Relaxed surfaces of MnFeNbCaN4 (P-421m)

Miller indices refer to the conventional cell with roughly a = 5.3 Å, c = 7.2 Å. A slab's termination, or an adsorbate's site, needn't be the most stable one. Unless it was free, the lattice is the bulk crystal's, which may come from another functional.

A (102) slab (8 Ca, 8 Fe, 8 Mn, 32 N and 8 Nb atoms, net moment 0.3 μB), relaxed in r2SCAN:
64
Lattice="5.3313 0 0 0 12.5952 0 0 0 25.8607" pbc="T T F"
N 3.787 11.786 7.706
N 4.35 2.334 7.96
Fe 3.197 3.769 7.993
N 4.216 5.337 7.972
Mn 3.006 10.15 8.018
Ca 2.834 7.155 8.102
N 4.337 9.06 8.281
Nb 3.34 0.757 8.562
Fe 0.662 2.035 8.749
N 1.545 3.665 8.89
N 1.688 9.255 9.11
Ca 0.144 11.162 9.347
Nb 0.098 4.955 9.374
Mn 0.079 8.11 9.414
N 1.599 0.584 9.525
N 1.188 6.54 9.852
N 3.835 7.405 10.444
N 4.143 0.622 10.472
Nb 2.696 8.959 10.815
Ca 2.701 2.754 10.919
Mn 2.749 5.807 10.851
Fe 2.589 12.109 10.94
N 4.332 4.651 11.022
N 3.737 10.549 11.272
N 1.038 11.435 11.815
Nb 5.239 0.409 12.128
N 1.648 4.712 12.064
Ca 0.059 6.709 12.227
Fe 5.312 9.841 12.214
Mn 0.038 3.587 12.254
N 1.566 8.685 12.411
N 1.04 1.939 12.613
N 3.742 2.845 13.131
N 4.227 8.837 13.549
Mn 2.636 1.234 13.571
Nb 2.73 4.454 13.704
Fe 2.672 7.631 13.663
Ca 2.637 10.762 13.721
N 4.234 0.114 13.812
N 3.787 6.085 14.048
N 1.122 6.898 14.609
N 1.592 0.248 14.89
Ca 5.278 2.184 14.947
Fe 0.018 5.335 14.972
Nb 0.025 8.46 15.102
N 1.478 4.13 15.172
Mn 5.299 11.722 15.172
N 1.052 10.068 15.533
N 4.084 4.154 15.918
N 3.686 11.05 16.272
Fe 2.428 3.05 16.518
Ca 2.715 6.262 16.544
Mn 2.604 9.341 16.525
Nb 2.547 0.039 16.618
N 4.188 8.223 16.723
N 3.618 1.687 17.181
N 1.485 8.194 17.523
N 0.929 2.726 17.551
Fe 0.004 1.113 17.714
Nb 4.66 3.88 17.694
Mn 5.316 7.233 17.837
Ca 0.043 10.253 17.817
N 1.17 12.264 17.869
N 4.625 5.618 18.391

A (112) slab (10 Ca, 10 Fe, 10 Mn, 40 N and 10 Nb atoms, net moment 2.1 μB), relaxed in r2SCAN with the first 32 atoms held:
80
Lattice="7.5397 0 0 0 10.0892 0 0 0 27.5659" pbc="T T F"
Mn 0 1.638 11.627
Mn 3.77 1.638 11.627
Nb 1.885 4.161 11.628
Ca 5.655 4.16 11.628
Fe 0 6.682 11.627
Fe 3.77 6.682 11.627
Nb 1.885 9.203 11.626
Ca 5.655 9.204 11.626
N 1.885 2.194 11.739
N 1.885 7.247 11.769
N 5.655 1.684 12.192
N 5.655 6.757 12.204
N 0.328 4.954 12.52
N 3.442 4.954 12.52
N 0.341 10.017 12.541
N 3.429 10.017 12.541
Ca 1.885 1.343 14.133
Nb 5.655 1.344 14.133
Fe 0 3.865 14.132
Fe 3.77 3.865 14.132
Ca 1.885 6.387 14.131
Nb 5.655 6.386 14.131
Mn 0 8.91 14.132
Mn 3.77 8.91 14.132
N 5.655 9.466 14.244
N 5.655 4.43 14.274
N 1.885 3.94 14.709
N 1.885 8.956 14.697
N 4.098 2.137 15.025
N 7.212 2.137 15.025
N 4.111 7.2 15.046
N 7.199 7.2 15.046
N 7.391 1.027 8.015
N 5.68 5.063 9.033
Ca 1.757 1.928 9.127
Mn 3.852 4.311 9.122
Nb 5.697 6.98 9.127
Fe 7.48 9.587 9.076
Nb 5.965 1.697 9.172
Ca 1.87 7.026 9.211
Mn 0.004 4.543 9.286
Fe 3.772 9.402 9.346
N 5.596 9.891 9.425
N 4.091 2.423 9.596
N 1.941 4.585 9.616
N 1.882 9.575 9.621
N 4.048 7.607 9.941
N 7.265 7.759 9.933
N 7.182 2.849 10.223
Fe 3.761 1.079 16.641
Ca 5.65 3.56 16.626
Nb 1.888 8.599 16.63
Ca 5.662 8.731 16.619
Fe 0.037 1.057 16.655
Nb 1.863 3.677 16.659
Mn 3.758 6.146 16.737
N 1.89 6.615 16.748
Mn 7.538 6.196 16.835
N 1.888 1.74 16.908
N 5.685 1.154 17.186
N 0.189 4.353 17.383
N 5.619 6.365 17.368
N 3.475 9.439 17.4
N 3.549 4.345 17.491
N 0.32 9.367 17.462
Nb 5.684 1.076 19.145
Fe 3.68 8.913 19.184
Mn 0.139 3.93 19.326
Mn 3.625 3.952 19.332
Nb 5.61 6.769 19.261
Fe 0.227 8.579 19.283
Ca 1.926 1.312 19.379
N 5.608 8.944 19.403
N 4.2 2.28 19.512
N 7.212 1.99 19.63
N 7.457 6.605 19.624
N 2.012 3.974 19.797
N 1.985 8.8 19.794
N 4.394 5.434 19.988
Ca 2.144 6.381 20.214
